Relaxed point defects in TlPb2KS3 (Pm)

Each is one defect in a periodic cell, named by the atoms that it adds and removes. Nearby atoms may have rearranged, and its site needn't be the most stable one. Unless it was free, the lattice is the bulk crystal's, which may come from another functional.

One S vacancy (K12Pb24S35Tl12), relaxed in r2SCAN+rVV10:
83
Lattice="14.028 0 0.1084 -21.042 -12.2849 -0.1626 -2.0332 0 -14.2484" pbc="T T T"
Pb -3.277 -8.163 -14.215
Pb 3.743 -4.154 -14.157
Pb -3.271 -4.035 -14.211
Pb 3.737 -0.026 -14.161
S -12.705 -12.229 -13.106
S -12.705 -8.245 -13.106
S -5.714 -8.188 -13.073
S -5.706 -4.055 -13.069
S 1.308 -4.135 -13.015
S 1.3 -0.002 -13.018
Pb -18.509 -10.237 -11.275
Pb -15.069 -12.259 -11.184
Pb -15.069 -8.216 -11.184
Pb -8.065 -8.125 -11.217
Pb -11.439 -6.176 -11.194
Pb -8.021 -4.058 -11.165
Pb -1.051 -0.065 -11.162
Pb -11.446 -10.237 -11.113
Pb -4.431 -6.115 -11.122
Pb -1.007 -4.132 -11.111
Pb 2.583 -2.075 -11.068
Pb -4.425 -2.014 -11.14
S -6.909 -10.237 -9.888
S -13.888 -10.237 -9.767
S -6.821 -6.087 -9.786
S 0.179 -6.173 -9.71
S 0.193 -2.103 -9.732
S 7.193 -2.017 -9.655
S -10.332 -8.178 -9.538
S -3.36 -8.19 -9.505
S -3.33 -4.084 -9.511
S 3.684 -4.106 -9.457
S 3.654 0.001 -9.451
S 10.71 -0.012 -9.375
K -12.765 -8.186 -7.522
K -5.759 -8.185 -7.49
K -5.724 -4.056 -7.462
K -16.294 -10.237 -7.419
K -9.187 -10.237 -7.442
K -9.191 -6.119 -7.416
K -2.18 -6.145 -7.368
K 1.29 -4.134 -7.408
K -2.177 -2.07 -7.362
K 1.255 -0.005 -7.436
K 8.277 -0.004 -7.36
K 4.834 -2.045 -7.314
S -11.605 -10.237 -5.63
S -4.586 -6.129 -5.543
S 2.428 -2.061 -5.489
S -4.707 -10.237 -5.437
S 2.44 -6.182 -5.443
S 9.454 -2.007 -5.389
S -15.098 -12.272 -5.303
S -8.065 -8.176 -5.306
S -1.07 -8.203 -5.194
S -1.048 -4.11 -5.202
S 5.966 -4.08 -5.148
S 12.977 -0.014 -5.143
Pb -13.792 -10.237 -4.032
Pb -6.895 -10.237 -3.972
Pb -6.785 -6.136 -3.983
Pb 0.21 -6.158 -3.898
Pb 0.229 -2.054 -3.929
Tl -10.578 -12.255 -3.827
Tl -10.578 -8.219 -3.827
Pb 7.224 -2.032 -3.844
Tl -3.603 -8.154 -3.7
Tl -3.589 -4.087 -3.724
Tl 3.425 -4.103 -3.67
Tl 3.411 -0.036 -3.646
S -15.961 -10.237 -1.627
S -8.941 -6.239 -1.545
S -1.971 -6.112 -1.511
S 5.043 -2.078 -1.457
S -1.927 -1.951 -1.49
Tl -11.512 -10.237 -0.827
Tl -4.705 -10.237 -0.683
Tl 2.322 -6.181 -0.615
Tl -4.744 -6.127 -0.644
Tl 2.27 -2.063 -0.59
Tl 9.336 -2.009 -0.561
Pb -8.367 -12.017 -0.164
Pb -8.367 -8.458 -0.164
